Relaxed structures from a DFT study of the reaction N-H* + N-SiH(NMe2)2* → (N)2SiH(NMe2)* + HNMe2 (later ligand exchange; following N-H* + SiH(NMe2)3 → N-SiH(NMe2)2* + HNMe2; the grafted Si is bonded to one NH of the surface) on β-Si3N4(0001) with 6.0 NH2 and 6.0 NH per nm²

They can include metastable forms and reference structures, such as a clean host or a free molecule. Learned potentials proposed many of the starting structures, and made any amorphous part.

A slab (C4H57N71Si46), relaxed in r2SCAN+rVV10 with the first 60 atoms held:
178
Lattice="13.1581 0 0 -6.5791 11.3953 0 0 0 25" pbc="T T F"
H 10.907 0.976 6
H 6.859 1.361 6
H 1.971 1.461 6
H 4.328 4.775 6
H 0.28 5.159 6
H 8.55 5.26 6
H -2.251 8.573 6
H 6.859 8.958 6
H 1.971 9.058 6
H 4.546 1.866 6.36
H -0.657 2.727 6.36
H 9.269 3.005 6.359
H -2.033 5.664 6.36
H 5.922 6.525 6.36
H 2.689 6.803 6.359
H 4.546 9.463 6.36
H -0.657 10.323 6.36
H -3.89 10.602 6.359
N 8.772 0 7.197
Si 10.487 0.212 7.197
Si 7.731 1.379 7.197
Si 1.52 2.207 7.197
N -0.203 2.392 7.197
N 4.609 2.426 7.197
N 8.752 2.779 7.197
N 2.193 3.798 7.197
Si 3.908 4.011 7.197
Si 1.152 5.177 7.197
Si 8.099 6.006 7.197
N -1.97 6.225 7.197
N 6.376 6.191 7.197
N 2.173 6.577 7.197
N -4.386 7.597 7.197
Si -2.672 7.809 7.197
Si 7.731 8.975 7.197
Si 1.52 9.804 7.197
N -0.203 9.989 7.197
N 4.609 10.023 7.197
N -4.406 10.375 7.197
N 4.386 0 8.649
N 10.985 1.02 8.649
N 1.97 1.372 8.649
N 6.783 1.406 8.649
Si 5.059 1.591 8.649
Si -1.152 2.42 8.649
Si 9.251 3.586 8.649
N -2.193 3.799 8.649
N 4.406 4.818 8.649
N 0.203 5.205 8.649
N 8.549 5.171 8.649
Si -1.52 5.389 8.649
Si 5.427 6.218 8.649
Si 2.672 7.384 8.649
N 4.386 7.597 8.649
N -2.173 8.617 8.649
N 1.97 8.969 8.649
N 6.782 9.003 8.649
Si 5.059 9.188 8.649
Si -1.152 10.017 8.649
Si -3.908 11.183 8.649
Si 10.492 0.201 10.101
Si 7.739 1.389 10.101
Si 1.506 2.208 10.102
N -0.218 2.394 10.093
N 4.617 2.413 10.094
N 8.76 2.792 10.094
N 2.192 3.8 10.132
Si 3.914 3.998 10.1
Si 1.158 5.19 10.103
Si 8.085 6.006 10.102
N -1.962 6.211 10.095
N 6.36 6.192 10.095
N 2.18 6.593 10.097
N -4.387 7.597 10.131
Si -2.666 7.797 10.1
Si 7.738 8.987 10.102
Si 1.506 9.803 10.107
N -0.219 9.985 10.094
N 4.616 10.009 10.095
N -4.4 10.389 10.094
N 2.194 11.393 10.131
N 10.99 1.005 11.552
N 1.953 1.377 11.556
N 6.797 1.416 11.551
Si 5.079 1.583 11.553
Si -1.163 2.411 11.554
Si 9.243 3.6 11.557
N 10.963 3.799 11.649
N 4.41 4.802 11.554
N 0.216 5.223 11.559
N 8.529 5.175 11.556
Si -1.506 5.386 11.557
Si 5.415 6.207 11.555
Si 2.666 7.403 11.559
N -2.17 8.598 11.554
N 1.947 8.973 11.57
N 6.793 9.016 11.556
Si 5.074 9.186 11.557
Si -1.165 10.004 11.553
Si -3.913 11.198 11.556
N -2.194 11.393 11.645
N 4.385 7.599 11.654
N -0.151 2.431 12.931
N 4.568 2.449 12.932
N 8.742 2.729 12.939
N 6.419 6.218 12.938
N -2.022 6.25 12.938
N 2.184 6.52 12.945
N -0.162 10.022 12.935
N 4.563 10.06 12.937
N -4.408 10.322 12.938
Si 10.475 0.241 13.019
Si 7.716 1.364 13.023
Si 1.542 2.21 13.018
Si 3.904 4.016 13.013
Si 1.146 5.158 13.021
Si 8.113 6.005 13.02
Si -2.689 7.823 13.015
Si 7.72 8.96 13.02
Si 1.53 9.815 13.035
N 8.773 0.002 13.184
N 2.199 3.8 13.184
N 8.766 7.595 13.183
H 4.18 1.818 13.631
H 9.496 2.68 13.625
H -0.492 3.107 13.615
H -2.439 5.617 13.62
H 2.967 6.427 13.591
H 6.078 6.891 13.622
H 4.212 9.426 13.648
H -3.651 10.275 13.62
H -0.506 10.706 13.61
N 10.918 1.17 14.404
N 6.728 1.266 14.424
N 2.095 1.377 14.429
N 4.358 4.911 14.42
N 0.146 5.097 14.429
N 8.673 5.176 14.429
H 1.729 7.98 14.421
N -2.244 8.734 14.413
N 6.719 8.894 14.432
H 11.9 1.38 14.516
H 5.343 5.1 14.546
H -1.264 8.956 14.51
N 1.96 8.969 14.484
H 1.781 0.426 14.557
H 8.37 4.223 14.569
H -0.522 5.845 14.552
H 6.093 9.671 14.593
H 6.092 2.008 14.666
H 7.15 0.801 15.217
H 10.517 0.819 15.263
H 2.005 1.911 15.283
H 3.934 4.577 15.275
H 0.651 4.913 15.286
H 8.622 5.713 15.283
H -2.64 8.402 15.281
H 7.221 8.654 15.276
H 3.402 7.005 15.639
H 3.546 10.38 16.043
Si 2.297 9.563 16.052
H -0.397 9.261 16.428
H -0.951 10.94 16.537
C 3.217 7.033 16.711
N 1.138 10.652 16.719
C -0.228 10.214 16.932
H 2.709 6.098 16.989
N 2.421 8.183 17.079
H 4.198 7.033 17.213
H 9.116 0.689 17.338
H 7.44 1.258 17.328
C 8.084 0.393 17.538
H -0.445 10.066 18
C 2.264 8.304 18.512
H 7.994 0.178 18.614
H 1.662 9.178 18.76
H 1.757 7.42 18.92
H 3.23 8.396 19.032

A slab (C4H57N71Si46), relaxed in r2SCAN+rVV10 with the first 60 atoms held:
178
Lattice="13.1581 0 0 -6.5791 11.3953 0 0 0 25" pbc="T T F"
H 10.907 0.976 6
H 6.859 1.361 6
H 1.971 1.461 6
H 4.328 4.775 6
H 0.28 5.159 6
H 8.55 5.26 6
H -2.251 8.573 6
H 6.859 8.958 6
H 1.971 9.058 6
H 4.546 1.866 6.36
H -0.657 2.727 6.36
H 9.269 3.005 6.359
H -2.033 5.664 6.36
H 5.922 6.525 6.36
H 2.689 6.803 6.359
H 4.546 9.463 6.36
H -0.657 10.323 6.36
H -3.89 10.602 6.359
N 8.772 0 7.197
Si 10.487 0.212 7.197
Si 7.731 1.379 7.197
Si 1.52 2.207 7.197
N -0.203 2.392 7.197
N 4.609 2.426 7.197
N 8.752 2.779 7.197
N 2.193 3.798 7.197
Si 3.908 4.011 7.197
Si 1.152 5.177 7.197
Si 8.099 6.006 7.197
N -1.97 6.225 7.197
N 6.376 6.191 7.197
N 2.173 6.577 7.197
N -4.386 7.597 7.197
Si -2.672 7.809 7.197
Si 7.731 8.975 7.197
Si 1.52 9.804 7.197
N -0.203 9.989 7.197
N 4.609 10.023 7.197
N -4.406 10.375 7.197
N 4.386 0 8.649
N 10.985 1.02 8.649
N 1.97 1.372 8.649
N 6.783 1.406 8.649
Si 5.059 1.591 8.649
Si -1.152 2.42 8.649
Si 9.251 3.586 8.649
N -2.193 3.799 8.649
N 4.406 4.818 8.649
N 0.203 5.205 8.649
N 8.549 5.171 8.649
Si -1.52 5.389 8.649
Si 5.427 6.218 8.649
Si 2.672 7.384 8.649
N 4.386 7.597 8.649
N -2.173 8.617 8.649
N 1.97 8.969 8.649
N 6.782 9.003 8.649
Si 5.059 9.188 8.649
Si -1.152 10.017 8.649
Si -3.908 11.183 8.649
Si 10.492 0.201 10.101
Si 7.739 1.389 10.101
Si 1.506 2.208 10.102
N -0.218 2.393 10.093
N 4.617 2.413 10.094
N 8.761 2.791 10.094
N 2.193 3.8 10.132
Si 3.914 3.998 10.101
Si 1.159 5.19 10.103
Si 8.085 6.006 10.102
N -1.962 6.211 10.095
N 6.36 6.192 10.095
N 2.18 6.593 10.096
N -4.387 7.597 10.131
Si -2.666 7.797 10.101
Si 7.738 8.987 10.102
Si 1.506 9.803 10.107
N -0.219 9.985 10.094
N 4.616 10.009 10.096
N -4.4 10.389 10.094
N 2.194 11.393 10.131
N 10.991 1.004 11.552
N 1.953 1.376 11.556
N 6.797 1.416 11.55
Si 5.079 1.583 11.553
Si -1.163 2.41 11.554
Si 9.243 3.6 11.557
N 10.963 3.798 11.649
N 4.41 4.802 11.555
N 0.216 5.223 11.559
N 8.529 5.174 11.556
Si -1.506 5.385 11.557
Si 5.416 6.207 11.555
Si 2.666 7.403 11.558
N -2.17 8.598 11.555
N 1.946 8.973 11.571
N 6.794 9.015 11.557
Si 5.075 9.186 11.557
Si -1.166 10.004 11.553
Si -3.913 11.198 11.555
N -2.195 11.394 11.644
N 4.385 7.599 11.654
N -0.152 2.43 12.932
N 4.567 2.448 12.932
N 8.743 2.728 12.938
N -2.022 6.249 12.938
N 6.42 6.219 12.938
N 2.185 6.519 12.944
N -0.164 10.023 12.935
N 4.562 10.058 12.937
N -4.406 10.321 12.937
Si 10.475 0.239 13.019
Si 7.716 1.364 13.022
Si 1.541 2.21 13.019
Si 3.904 4.016 13.014
Si 1.146 5.158 13.02
Si 8.114 6.005 13.02
Si -2.687 7.822 13.016
Si 7.722 8.96 13.02
Si 1.528 9.815 13.035
N 8.773 0.001 13.184
N 2.199 3.799 13.185
N 8.767 7.595 13.184
H 4.177 1.816 13.629
H 9.496 2.68 13.625
H -0.493 3.106 13.615
H -2.438 5.616 13.62
H 2.975 6.424 13.584
H 6.079 6.894 13.621
H 4.212 9.423 13.649
H -3.65 10.275 13.62
H -0.508 10.706 13.61
N 10.917 1.167 14.406
N 6.729 1.266 14.422
N 2.095 1.372 14.427
N 4.355 4.912 14.423
N 0.146 5.097 14.428
N 8.673 5.175 14.429
H 1.718 7.978 14.413
N -2.24 8.729 14.417
N 6.721 8.896 14.432
H 1.776 0.421 14.548
H 11.899 1.375 14.521
H 5.339 5.11 14.544
H -1.259 8.947 14.516
N 1.951 8.966 14.486
H 8.369 4.222 14.568
H -0.521 5.845 14.557
H 6.09 9.669 14.59
H 6.091 2.006 14.664
H 7.154 0.8 15.214
H 10.514 0.816 15.263
H 2.009 1.899 15.285
H 3.942 4.564 15.277
H 0.647 4.901 15.284
H 8.621 5.711 15.283
H -2.636 8.391 15.283
H 7.225 8.663 15.277
H 3.008 6.801 15.666
Si 2.305 9.557 16.05
H 3.588 10.321 16.048
H -0.386 9.351 16.448
H -0.895 11.041 16.588
C 2.997 6.945 16.743
N 1.191 10.701 16.705
C -0.179 10.294 16.956
H 4.042 6.9 17.089
N 2.351 8.188 17.101
H 2.467 6.094 17.195
H 9.223 0.693 17.301
H 7.575 1.334 17.258
C 8.178 0.448 17.496
H -0.367 10.142 18.029
C 2.328 8.393 18.535
H 8.069 0.264 18.576
H 1.835 9.333 18.781
H 1.777 7.583 19.03
H 3.339 8.414 18.972

A slab (C4H57N71Si46), relaxed in r2SCAN+rVV10 with the first 60 atoms held:
178
Lattice="13.1581 0 0 -6.5791 11.3953 0 0 0 25" pbc="T T F"
H 10.907 0.976 6
H 6.859 1.361 6
H 1.971 1.461 6
H 4.328 4.775 6
H 0.28 5.159 6
H 8.55 5.26 6
H -2.251 8.573 6
H 6.859 8.958 6
H 1.971 9.058 6
H 4.546 1.866 6.36
H -0.657 2.727 6.36
H 9.269 3.005 6.359
H -2.033 5.664 6.36
H 5.922 6.525 6.36
H 2.689 6.803 6.359
H 4.546 9.463 6.36
H -0.657 10.323 6.36
H -3.89 10.602 6.359
N 8.772 0 7.197
Si 10.487 0.212 7.197
Si 7.731 1.379 7.197
Si 1.52 2.207 7.197
N -0.203 2.392 7.197
N 4.609 2.426 7.197
N 8.752 2.779 7.197
N 2.193 3.798 7.197
Si 3.908 4.011 7.197
Si 1.152 5.177 7.197
Si 8.099 6.006 7.197
N -1.97 6.225 7.197
N 6.376 6.191 7.197
N 2.173 6.577 7.197
N -4.386 7.597 7.197
Si -2.672 7.809 7.197
Si 7.731 8.975 7.197
Si 1.52 9.804 7.197
N -0.203 9.989 7.197
N 4.609 10.023 7.197
N -4.406 10.375 7.197
N 4.386 0 8.649
N 10.985 1.02 8.649
N 1.97 1.372 8.649
N 6.783 1.406 8.649
Si 5.059 1.591 8.649
Si -1.152 2.42 8.649
Si 9.251 3.586 8.649
N -2.193 3.799 8.649
N 4.406 4.818 8.649
N 0.203 5.205 8.649
N 8.549 5.171 8.649
Si -1.52 5.389 8.649
Si 5.427 6.218 8.649
Si 2.672 7.384 8.649
N 4.386 7.597 8.649
N -2.173 8.617 8.649
N 1.97 8.969 8.649
N 6.782 9.003 8.649
Si 5.059 9.188 8.649
Si -1.152 10.017 8.649
Si -3.908 11.183 8.649
Si 10.492 0.201 10.101
Si 7.739 1.389 10.101
Si 1.506 2.209 10.102
N -0.218 2.394 10.093
N 4.617 2.412 10.094
N 8.76 2.792 10.094
N 2.192 3.8 10.132
Si 3.914 3.998 10.1
Si 1.158 5.19 10.103
Si 8.085 6.006 10.102
N -1.962 6.211 10.095
N 6.36 6.192 10.094
N 2.181 6.593 10.097
N -4.387 7.597 10.131
Si -2.666 7.797 10.101
Si 7.738 8.987 10.102
Si 1.506 9.803 10.106
N -0.219 9.985 10.094
N 4.616 10.009 10.096
N -4.4 10.389 10.095
N 2.194 11.393 10.131
N 10.991 1.005 11.551
N 1.953 1.377 11.556
N 6.797 1.415 11.551
Si 5.079 1.582 11.553
Si -1.163 2.411 11.554
Si 9.243 3.6 11.557
N 10.963 3.799 11.649
N 4.411 4.801 11.554
N 0.216 5.223 11.559
N 8.53 5.175 11.556
Si -1.506 5.386 11.557
Si 5.416 6.207 11.555
Si 2.667 7.403 11.558
N -2.17 8.599 11.555
N 1.948 8.973 11.57
N 6.793 9.016 11.557
Si 5.075 9.187 11.557
Si -1.165 10.004 11.553
Si -3.913 11.199 11.556
N -2.195 11.393 11.645
N 4.386 7.599 11.656
N -0.151 2.431 12.931
N 4.568 2.448 12.932
N 8.741 2.729 12.938
N 6.42 6.218 12.937
N -2.022 6.25 12.938
N 2.185 6.519 12.944
N -0.162 10.022 12.935
N 4.564 10.06 12.938
N -4.41 10.324 12.94
Si 10.475 0.241 13.019
Si 7.716 1.364 13.023
Si 1.542 2.211 13.018
Si 3.905 4.015 13.013
Si 1.146 5.158 13.02
Si 8.114 6.005 13.019
Si -2.689 7.823 13.015
Si 7.72 8.961 13.02
Si 1.53 9.815 13.034
N 8.774 0.002 13.183
N 2.199 3.8 13.183
N 8.766 7.596 13.183
H 4.181 1.817 13.631
H 9.495 2.681 13.625
H -0.492 3.106 13.615
H -2.439 5.617 13.62
H 2.969 6.426 13.589
H 6.079 6.892 13.621
H 4.209 9.426 13.647
H -3.654 10.279 13.623
H -0.506 10.706 13.61
N 10.917 1.172 14.403
N 6.731 1.264 14.425
N 2.095 1.384 14.433
N 4.36 4.909 14.42
N 0.147 5.098 14.429
N 8.674 5.176 14.429
H 1.726 7.979 14.417
N -2.243 8.734 14.413
N 6.719 8.892 14.432
H 11.899 1.38 14.518
H 5.345 5.099 14.544
H -1.262 8.956 14.51
N 1.96 8.967 14.482
H 1.776 0.435 14.569
H 8.369 4.224 14.569
H -0.522 5.845 14.551
H 6.09 9.665 14.596
H 6.095 2.005 14.67
H 7.157 0.799 15.218
H 10.514 0.823 15.262
H 2.01 1.926 15.282
H 3.939 4.572 15.275
H 0.652 4.916 15.286
H 8.624 5.714 15.282
H -2.637 8.402 15.282
H 7.221 8.649 15.276
H 3.365 6.975 15.62
Si 2.314 9.554 16.048
H 3.572 10.357 16.035
H -0.384 9.289 16.422
H -0.916 10.972 16.558
C 3.202 7.01 16.695
N 1.17 10.657 16.72
C -0.199 10.232 16.938
H 2.692 6.081 16.989
N 2.425 8.171 17.071
H 4.194 7.003 17.176
H 9.167 0.673 17.342
H 7.5 1.267 17.328
C 8.131 0.393 17.539
H -0.411 10.073 18.006
C 2.287 8.297 18.506
H 8.036 0.179 18.615
H 1.696 9.178 18.759
H 1.777 7.419 18.923
H 3.26 8.382 19.015

A slab (C4H57N71Si46), relaxed in r2SCAN+rVV10 with the first 60 atoms held:
178
Lattice="13.1581 0 0 -6.5791 11.3953 0 0 0 25" pbc="T T F"
H 10.907 0.976 6
H 6.859 1.361 6
H 1.971 1.461 6
H 4.328 4.775 6
H 0.28 5.159 6
H 8.55 5.26 6
H -2.251 8.573 6
H 6.859 8.958 6
H 1.971 9.058 6
H 4.546 1.866 6.36
H -0.657 2.727 6.36
H 9.268 3.005 6.359
H -2.033 5.664 6.36
H 5.922 6.525 6.36
H 2.69 6.803 6.359
H 4.546 9.463 6.36
H -0.657 10.323 6.36
H -3.89 10.602 6.359
N 8.772 0 7.197
Si 10.487 0.212 7.197
Si 7.731 1.378 7.197
Si 1.52 2.207 7.197
N -0.203 2.392 7.197
N 4.609 2.426 7.197
N 8.752 2.779 7.197
N 2.193 3.798 7.197
Si 3.908 4.011 7.197
Si 1.152 5.177 7.197
Si 8.099 6.006 7.197
N -1.97 6.225 7.197
N 6.376 6.19 7.197
N 2.173 6.577 7.197
N -4.386 7.597 7.197
Si -2.672 7.809 7.197
Si 7.731 8.975 7.197
Si 1.52 9.804 7.197
N -0.203 9.989 7.197
N 4.609 10.023 7.197
N -4.406 10.375 7.197
N 4.386 0 8.649
N 10.985 1.02 8.649
N 1.97 1.372 8.649
N 6.782 1.406 8.649
Si 5.059 1.591 8.649
Si -1.152 2.42 8.649
Si 9.251 3.586 8.649
N -2.193 3.798 8.649
N 4.406 4.818 8.649
N 0.203 5.205 8.649
N 8.549 5.171 8.649
Si -1.52 5.39 8.649
Si 5.427 6.218 8.649
Si 2.672 7.384 8.649
N 4.386 7.597 8.649
N -2.173 8.617 8.649
N 1.97 8.969 8.649
N 6.782 9.003 8.649
Si 5.059 9.188 8.649
Si -1.152 10.017 8.649
Si -3.908 11.183 8.649
Si 10.492 0.201 10.103
Si 7.738 1.389 10.102
Si 1.505 2.208 10.102
N -0.22 2.393 10.096
N 4.615 2.413 10.094
N 8.761 2.791 10.095
N 2.193 3.799 10.131
Si 3.914 3.998 10.101
Si 1.159 5.189 10.102
Si 8.086 6.007 10.102
N -1.961 6.212 10.096
N 6.36 6.189 10.095
N 2.183 6.59 10.095
N -4.387 7.597 10.13
Si -2.665 7.797 10.101
Si 7.738 8.987 10.101
Si 1.505 9.802 10.106
N -0.219 9.988 10.095
N 4.616 10.009 10.096
N -4.401 10.39 10.094
N 2.193 11.393 10.131
N 4.383 0.002 11.643
N 10.989 1.002 11.557
N 1.95 1.377 11.556
N 6.793 1.422 11.553
Si 5.076 1.586 11.554
Si -1.164 2.407 11.559
Si 9.247 3.602 11.557
N 4.412 4.799 11.557
N 0.217 5.222 11.558
N 8.534 5.176 11.555
Si -1.504 5.387 11.558
Si 5.419 6.204 11.557
Si 2.67 7.399 11.555
N -2.171 8.601 11.553
N 1.946 8.967 11.566
N 6.795 9.017 11.556
Si 5.076 9.184 11.557
Si -1.167 10.008 11.554
Si -3.913 11.2 11.554
N -2.192 3.799 11.651
N 4.388 7.596 11.654
N -0.159 2.416 12.941
N 4.567 2.448 12.939
N 8.749 2.727 12.937
N 6.425 6.217 12.939
N -2.01 6.257 12.94
N 2.197 6.509 12.943
N -0.167 10.024 12.934
N 4.558 10.052 12.937
N -4.405 10.325 12.936
Si 10.468 0.23 13.021
Si 7.718 1.365 13.018
Si 1.536 2.205 13.022
Si 3.9 4.016 13.017
Si 1.145 5.155 13.02
Si 8.122 6.008 13.019
Si -2.678 7.829 13.019
Si 7.728 8.961 13.015
Si 1.524 9.814 13.027
N 8.766 0.002 13.167
N 2.194 3.794 13.184
N -4.384 7.599 13.18
H 4.162 1.814 13.627
H 9.501 2.685 13.625
H -0.505 3.082 13.631
H -2.419 5.626 13.628
H 2.99 6.39 13.578
H 6.089 6.899 13.618
H 4.166 9.423 13.633
H -3.646 10.282 13.616
H -0.523 10.675 13.633
H 1.896 7.935 14.259
N 10.897 1.12 14.437
N 6.732 1.292 14.433
N 2.098 1.374 14.43
N 4.335 4.929 14.419
N 0.148 5.097 14.43
N 8.683 5.179 14.428
N -2.254 8.734 14.428
N 1.998 8.938 14.439
N 6.728 8.892 14.423
H 1.785 0.424 14.565
H 11.874 1.315 14.599
H 6.083 2.047 14.6
H 8.371 4.23 14.57
H 5.314 5.136 14.557
H -0.506 5.853 14.569
H -1.278 8.903 14.632
H 6.077 9.65 14.573
H 10.431 0.806 15.278
H 7.243 1.039 15.268
H 2.034 1.91 15.284
H 3.892 4.627 15.275
H 0.649 4.883 15.281
H 8.636 5.718 15.281
H -2.754 8.447 15.258
H 7.217 8.655 15.275
H 4.176 7.919 15.401
Si 1.79 9.376 16.08
H 1.983 10.853 16.188
C 4.162 7.934 16.489
H -1.178 7.564 16.703
H 4.352 6.91 16.838
H 0.512 7.055 16.842
H 5.002 8.557 16.835
N 0.245 9.129 16.8
H -1.619 10.132 16.769
N 2.892 8.414 16.987
H -0.207 11.16 17.013
C -0.212 7.806 17.165
C -0.633 10.185 17.25
H -0.334 7.708 18.255
H -0.79 10.137 18.338
C 2.836 8.407 18.434
H 2.942 7.386 18.825
H 1.883 8.806 18.783
H 3.642 9.011 18.878

A slab (C2H50N70Si46), relaxed in r2SCAN+rVV10 with the first 60 atoms held:
168
Lattice="13.1581 0 0 -6.5791 11.3953 0 0 0 25" pbc="T T F"
H 10.907 0.976 6
H 6.859 1.361 6
H 1.971 1.461 6
H 4.328 4.775 6
H 0.28 5.159 6
H 8.55 5.26 6
H -2.251 8.573 6
H 6.859 8.958 6
H 1.971 9.058 6
H 4.546 1.866 6.36
H -0.657 2.727 6.36
H 9.268 3.005 6.359
H -2.033 5.664 6.36
H 5.922 6.525 6.36
H 2.69 6.803 6.359
H 4.546 9.463 6.36
H -0.657 10.323 6.36
H -3.89 10.602 6.359
N 8.772 0 7.197
Si 10.487 0.212 7.197
Si 7.731 1.378 7.197
Si 1.52 2.207 7.197
N -0.203 2.392 7.197
N 4.609 2.426 7.197
N 8.752 2.779 7.197
N 2.193 3.798 7.197
Si 3.908 4.011 7.197
Si 1.152 5.177 7.197
Si 8.099 6.006 7.197
N -1.97 6.225 7.197
N 6.376 6.19 7.197
N 2.173 6.577 7.197
N -4.386 7.597 7.197
Si -2.672 7.809 7.197
Si 7.731 8.975 7.197
Si 1.52 9.804 7.197
N -0.203 9.989 7.197
N 4.609 10.023 7.197
N -4.406 10.375 7.197
N 4.386 0 8.649
N 10.985 1.02 8.649
N 1.97 1.372 8.649
N 6.782 1.406 8.649
Si 5.059 1.591 8.649
Si -1.152 2.42 8.649
Si 9.251 3.586 8.649
N -2.193 3.798 8.649
N 4.406 4.818 8.649
N 0.203 5.205 8.649
N 8.549 5.171 8.649
Si -1.52 5.39 8.649
Si 5.427 6.218 8.649
Si 2.672 7.384 8.649
N 4.386 7.597 8.649
N -2.173 8.617 8.649
N 1.97 8.969 8.649
N 6.782 9.003 8.649
Si 5.059 9.188 8.649
Si -1.152 10.017 8.649
Si -3.908 11.183 8.649
N 8.774 0.003 10.107
Si 10.496 0.201 10.094
Si 7.737 1.39 10.108
Si 1.51 2.219 10.097
N -0.212 2.413 10.088
N 4.621 2.415 10.101
N 8.756 2.797 10.105
N 2.197 3.807 10.128
Si 3.918 4.001 10.106
Si 1.158 5.193 10.106
Si 8.082 6.004 10.103
N -1.962 6.209 10.097
N 6.358 6.188 10.097
N 2.18 6.597 10.105
N 8.766 7.594 10.12
Si -2.675 7.79 10.093
Si 7.737 8.986 10.1
Si 1.516 9.808 10.103
N -0.213 9.985 10.08
N 4.613 10.005 10.097
N -4.406 10.393 10.095
N 11.025 1.008 11.525
N -2.198 8.607 11.536
Si -1.192 10.006 11.507
N 4.374 0.008 11.638
N 1.96 1.394 11.554
N 6.794 1.416 11.571
Si 5.078 1.592 11.568
Si -1.153 2.422 11.55
Si 9.233 3.605 11.575
N 4.416 4.798 11.564
N 0.22 5.225 11.565
N 8.532 5.184 11.562
Si -1.504 5.388 11.563
Si 5.418 6.204 11.561
Si 2.665 7.404 11.573
N 1.971 8.983 11.573
N 6.796 9.009 11.553
Si 5.078 9.176 11.556
Si -3.923 11.211 11.552
N 10.957 3.801 11.664
N 4.386 7.592 11.659
N -0.144 2.436 12.928
N 6.425 6.219 12.942
N -2.009 6.269 12.939
N -0.178 9.987 12.856
N 4.597 10.056 12.939
N -4.421 10.34 12.937
N 8.829 0.023 13.007
Si 10.522 0.242 12.986
Si 7.745 1.344 13.028
Si 1.547 2.231 13.015
N 4.61 2.453 12.976
N 8.699 2.762 12.979
Si 3.921 4.028 13.037
Si 1.15 5.182 13.034
Si 8.119 6.018 13.025
N 2.143 6.582 12.982
Si -2.684 7.837 13.009
Si 7.72 8.969 13.019
Si 1.513 9.864 12.995
N 2.211 3.819 13.18
N -4.386 7.61 13.181
H -0.499 3.091 13.623
H -2.421 5.641 13.63
H 6.068 6.873 13.635
H -3.669 10.309 13.623
H -0.607 10.521 13.601
H 4.17 1.829 13.653
H 9.466 2.702 13.651
H 2.883 6.551 13.682
H 4.288 9.452 13.693
N 10.911 1.151 14.386
N 2.111 1.4 14.425
N 4.346 4.943 14.441
N 0.145 5.079 14.438
N 8.688 5.206 14.441
N -2.244 8.744 14.419
N 6.736 8.902 14.443
H 1.776 0.458 14.568
N 7.035 0.944 14.572
H 11.88 1.344 14.582
H 8.372 4.261 14.602
H 5.33 5.104 14.601
H -0.515 5.829 14.583
H -1.263 8.865 14.622
H 6.141 9.695 14.635
N 1.715 9.57 14.706
H 6.197 1.392 14.918
H 1.303 8.716 15.072
H 10.374 0.867 15.205
H 2.046 1.943 15.275
H 3.891 4.622 15.285
H 0.645 4.863 15.289
H 8.662 5.76 15.285
H -2.746 8.472 15.253
H 7.243 8.624 15.272
Si 1.142 11.031 15.524
H 0.007 10.579 16.395
N 9.004 0.246 16.509
H 8.216 2.183 16.593
H 3.399 9.798 16.678
C 8.85 1.522 17.185
C 3.286 10.727 17.237
H 9.826 2.009 17.305
H 4.282 11.17 17.369
H 8.407 1.415 18.187
H 2.897 10.491 18.239
